Relaxed structures: Pm-3m RbCaF3(110) on Fdd2 Au2O3(010)

3 cells of RbCaF3(110) on 4 of Au2O3(010), with [1-11] along [001]; the film is strained by +0.1% and −3.0% in the plane and +1.1% along its normal. The learned potential PET-MAD placed the film on the substrate, for up to three pairs of terminations. DFT then relaxed up to 6 Å on each side of the interface, with the rest of the substrate held and the rest of the film rigid, and the same atoms of each slab alone.

The interface (56 Au, 18 Ca, 54 F, 84 O and 18 Rb atoms), relaxed in r2SCAN+rVV10:
230
Lattice="-7.6936 0 0 0 -10.5419 0 0 0 53.76" pbc="T T F"
O -4.677 -7.88 6.745
O -0.831 -7.88 6.745
O -6.601 -2.609 6.745
O -2.754 -2.609 6.745
Au -7.131 -9.151 7.259
Au -3.284 -9.151 7.259
Au -5.208 -3.88 7.259
Au -1.361 -3.88 7.259
O -3.851 -5.275 7.525
O -0.004 -5.275 7.525
O -5.774 -0.004 7.525
O -1.927 -0.004 7.525
Au -5.006 -6.694 8.264
Au -1.159 -6.694 8.264
Au -6.929 -1.423 8.264
Au -3.083 -1.423 8.264
O -6.367 -8.088 8.886
O -2.52 -8.088 8.886
O -4.443 -2.818 8.886
O -0.597 -2.818 8.886
O -5.314 -5.454 9.9
O -1.467 -5.454 9.9
O -7.237 -0.183 9.9
O -3.391 -0.183 9.9
Au -5.818 -9.307 10.383
Au -1.972 -9.307 10.383
Au -3.895 -4.036 10.383
Au -0.048 -4.036 10.383
O -4.562 -7.913 10.972
O -0.716 -7.913 10.972
O -6.486 -2.642 10.972
O -2.639 -2.642 10.972
Au -5.796 -6.505 11.544
Au -1.95 -6.505 11.544
Au -3.873 -1.234 11.544
Au -0.026 -1.234 11.544
O -5.288 -10.35 12.02
O -1.442 -10.35 12.02
O -7.212 -5.079 12.02
O -3.365 -5.079 12.02
O -6.25 -7.715 13.119
O -2.403 -7.715 13.119
O -4.327 -2.444 13.119
O -0.48 -2.444 13.119
Au -4.83 -9.141 13.589
Au -0.983 -9.141 13.589
Au -6.753 -3.87 13.589
Au -2.907 -3.87 13.589
O -5.51 -5.271 14.177
O -1.663 -5.271 14.177
O -7.433 0 14.177
O -3.586 0 14.177
Au -6.753 -6.672 14.765
Au -2.907 -6.672 14.765
Au -4.83 -1.401 14.765
Au -0.983 -1.401 14.765
O -4.327 -8.098 15.235
O -0.48 -8.098 15.235
O -6.25 -2.827 15.235
O -2.403 -2.827 15.235
O -7.212 -5.463 16.334
O -3.365 -5.463 16.334
O -5.288 -0.192 16.334
O -1.442 -0.192 16.334
Au -3.868 -9.307 16.805
Au -0.021 -9.307 16.805
Au -5.792 -4.037 16.805
Au -1.945 -4.037 16.805
O -6.472 -7.907 17.392
O -2.625 -7.907 17.392
O -4.548 -2.635 17.392
O -0.701 -2.635 17.392
Au -3.868 -6.505 17.98
Au -0.021 -6.505 17.98
Au -5.792 -1.234 17.98
Au -1.945 -1.234 17.98
O -7.212 -10.35 18.451
O -3.365 -10.35 18.451
O -5.288 -5.079 18.451
O -1.442 -5.079 18.451
O -4.327 -7.715 19.55
O -0.48 -7.715 19.55
O -6.25 -2.444 19.55
O -2.403 -2.444 19.55
Au -6.753 -9.141 20.02
Au -2.907 -9.141 20.02
Au -4.83 -3.87 20.02
Au -0.983 -3.87 20.02
O -7.433 -5.271 20.608
O -3.586 -5.271 20.608
O -5.51 0 20.608
O -1.663 0 20.608
Au -4.83 -6.672 21.196
Au -0.983 -6.672 21.196
Au -6.753 -1.401 21.196
Au -2.907 -1.401 21.196
O -6.25 -8.098 21.666
O -2.403 -8.098 21.666
O -4.327 -2.827 21.666
O -0.48 -2.827 21.666
O -5.288 -5.463 22.765
O -1.442 -5.463 22.765
O -7.212 -0.192 22.765
O -3.365 -0.192 22.765
Au -5.806 -9.301 23.227
Au -1.955 -9.3 23.228
Au -3.868 -4.039 23.254
Au -0.026 -4.037 23.251
O -4.576 -7.894 23.823
O -0.722 -7.894 23.815
O -6.481 -2.642 23.827
O -2.636 -2.635 23.829
Au -5.802 -6.481 24.41
Au -1.942 -6.482 24.414
Au -3.896 -1.243 24.384
Au -0.031 -1.243 24.389
O -5.322 -10.372 24.836
O -1.453 -10.358 24.846
O -7.211 -5.071 24.918
O -3.352 -5.062 24.926
O -4.402 -2.483 25.924
O -0.51 -2.474 25.947
O -6.254 -7.678 25.963
O -2.372 -7.683 25.973
Au -4.851 -9.17 26.411
Au -0.991 -9.175 26.421
Au -2.966 -3.837 26.545
Au -6.828 -3.892 26.559
O -3.672 -0.085 26.967
O -7.454 -0.05 26.959
O -1.781 -5.235 27.255
O -5.657 -5.271 27.351
Au -4.977 -1.45 27.506
Au -1.073 -1.405 27.506
Au -6.857 -6.811 27.636
Au -3.05 -6.733 27.561
O -4.312 -8.173 27.989
O -0.473 -8.219 28.052
O -2.478 -2.69 28.112
O -6.31 -2.841 28.168
F -5.282 -0.292 29.142
F -1.495 -0.258 29.151
F -3.808 -5.911 29.254
F -7.322 -6.2 29.565
Ca -5.63 -4.59 29.823
Ca -1.196 -8.466 30.15
Rb -1.815 -4.464 30.195
Ca -3.385 -1.056 30.209
Rb -5.128 -8.235 30.46
F -4.344 -3.021 30.521
Rb -7.134 -1.37 30.576
F -2.873 -9.529 30.938
F -7.418 -9.204 31.643
F -1.841 -6.974 31.639
F -7.173 -3.888 31.586
F -4.953 -5.71 31.732
F -1.934 -1.898 31.677
F -4.799 -0.607 31.896
Ca -3.418 -6.471 33.203
Ca -6.009 -10.011 33.314
F -4.723 -8.239 33.334
Rb -7.242 -6.426 33.331
F -2.242 -4.639 33.344
Rb -4.706 -3.027 33.338
Ca -0.837 -2.992 33.274
Rb -2.174 -10.063 33.502
F -7.293 -1.22 33.481
F -7.276 -9.127 34.858
F -2.147 -7.37 34.858
F -4.711 -5.613 34.858
F -7.276 -3.856 34.858
F -2.147 -2.099 34.858
F -4.711 -0.342 34.858
F -2.147 -10.005 36.444
Rb -4.711 -8.249 36.444
Ca -0.865 -8.249 36.444
F -7.276 -6.492 36.444
Ca -5.994 -4.735 36.444
Rb -2.147 -4.735 36.444
F -4.711 -2.978 36.444
Rb -7.276 -1.221 36.444
Ca -3.429 -1.221 36.444
F -7.276 -9.127 38.03
F -2.147 -7.37 38.03
F -4.711 -5.613 38.03
F -7.276 -3.856 38.03
F -2.147 -2.099 38.03
F -4.711 -0.342 38.03
Ca -5.994 -10.005 39.616
Rb -2.147 -10.005 39.616
F -4.711 -8.249 39.616
Rb -7.276 -6.492 39.616
Ca -3.429 -6.492 39.616
F -2.147 -4.735 39.616
Rb -4.711 -2.978 39.616
Ca -0.865 -2.978 39.616
F -7.276 -1.221 39.616
F -7.276 -9.127 41.202
F -2.147 -7.37 41.202
F -4.711 -5.613 41.202
F -7.276 -3.856 41.202
F -2.147 -2.099 41.202
F -4.711 -0.342 41.202
Rb -4.687 -8.267 42.719
Rb -2.122 -4.753 42.719
Rb -7.251 -1.239 42.719
F -2.171 -9.981 42.782
Ca -0.853 -8.251 42.806
F -7.3 -6.467 42.782
Ca -5.982 -4.737 42.806
F -4.736 -2.953 42.782
Ca -3.417 -1.223 42.806
F -7.079 -9.261 44.155
F -4.515 -5.747 44.155
F -1.95 -2.233 44.155
F -2.057 -7.416 44.513
F -7.186 -3.902 44.513
F -4.621 -0.388 44.513
Rb -2.108 -9.999 45.843
Rb -7.237 -6.485 45.843
Rb -4.672 -2.971 45.843
Ca -6.066 -9.948 45.965
Ca -3.501 -6.435 45.965
Ca -0.937 -2.921 45.965
F -4.443 -8.437 46.155
F -1.879 -4.923 46.155
F -7.008 -1.409 46.155
F -7.616 -8.882 46.987
F -5.052 -5.368 46.987
F -2.487 -1.854 46.987

The strained slab of Pm-3m RbCaF3(110) alone (18 Ca, 54 F and 18 Rb atoms), relaxed in r2SCAN+rVV10:
90
Lattice="-7.6936 0 0 0 -10.5419 0 0 0 32" pbc="T T F"
F -2.49 -7.126 7.067
F -7.626 -3.608 7.075
F -5.058 -0.095 7.073
F -1.904 -10.172 7.941
F -7.025 -6.662 7.923
F -4.466 -3.148 7.924
Ca -0.936 -8.186 8.076
Ca -6.069 -4.673 8.077
Ca -3.505 -1.161 8.078
Rb -4.667 -8.244 8.182
Rb -2.11 -4.734 8.183
Rb -7.236 -1.216 8.186
F -7.182 -9.168 9.528
F -4.618 -5.656 9.527
F -2.056 -2.145 9.527
F -1.938 -7.499 9.895
F -7.07 -3.995 9.9
F -4.512 -0.489 9.899
Ca -5.983 -10.009 11.23
Ca -3.418 -6.494 11.229
Ca -0.854 -2.981 11.229
Rb -2.117 -10.033 11.317
F -4.728 -8.232 11.254
Rb -7.248 -6.517 11.327
F -2.17 -4.713 11.263
Rb -4.682 -3.005 11.328
F -7.302 -1.197 11.258
F -7.276 -9.128 12.831
F -2.147 -7.371 12.831
F -4.711 -5.614 12.831
F -7.276 -3.857 12.831
F -2.147 -2.1 12.831
F -4.711 -0.343 12.831
F -2.147 -10.006 14.418
Rb -4.711 -8.249 14.418
Ca -0.864 -8.249 14.418
F -7.276 -6.492 14.418
Ca -5.993 -4.735 14.418
Rb -2.147 -4.735 14.418
F -4.711 -2.978 14.418
Rb -7.276 -1.221 14.418
Ca -3.429 -1.221 14.418
F -7.276 -9.128 16.004
F -2.147 -7.371 16.004
F -4.711 -5.614 16.004
F -7.276 -3.857 16.004
F -2.147 -2.1 16.004
F -4.711 -0.343 16.004
Ca -5.993 -10.006 17.59
Rb -2.147 -10.006 17.59
F -4.711 -8.249 17.59
Rb -7.276 -6.492 17.59
Ca -3.429 -6.492 17.59
F -2.147 -4.735 17.59
Rb -4.711 -2.978 17.59
Ca -0.864 -2.978 17.59
F -7.276 -1.221 17.59
F -7.276 -9.128 19.176
F -2.147 -7.371 19.176
F -4.711 -5.614 19.176
F -7.276 -3.857 19.176
F -2.147 -2.1 19.176
F -4.711 -0.343 19.176
Rb -4.686 -8.268 20.693
Rb -2.122 -4.754 20.693
Rb -7.251 -1.24 20.693
F -2.171 -9.982 20.756
Ca -0.853 -8.252 20.779
F -7.3 -6.468 20.756
Ca -5.982 -4.737 20.779
F -4.736 -2.954 20.756
Ca -3.417 -1.224 20.779
F -7.079 -9.262 22.128
F -4.514 -5.748 22.128
F -1.95 -2.234 22.128
F -2.056 -7.416 22.487
F -7.186 -3.902 22.487
F -4.621 -0.388 22.487
Rb -2.107 -10 23.816
Rb -7.236 -6.486 23.816
Rb -4.672 -2.972 23.816
Ca -6.066 -9.949 23.939
Ca -3.501 -6.435 23.939
Ca -0.936 -2.921 23.939
F -4.443 -8.438 24.129
F -1.879 -4.924 24.129
F -7.008 -1.41 24.129
F -7.616 -8.883 24.961
F -5.052 -5.369 24.961
F -2.487 -1.855 24.961
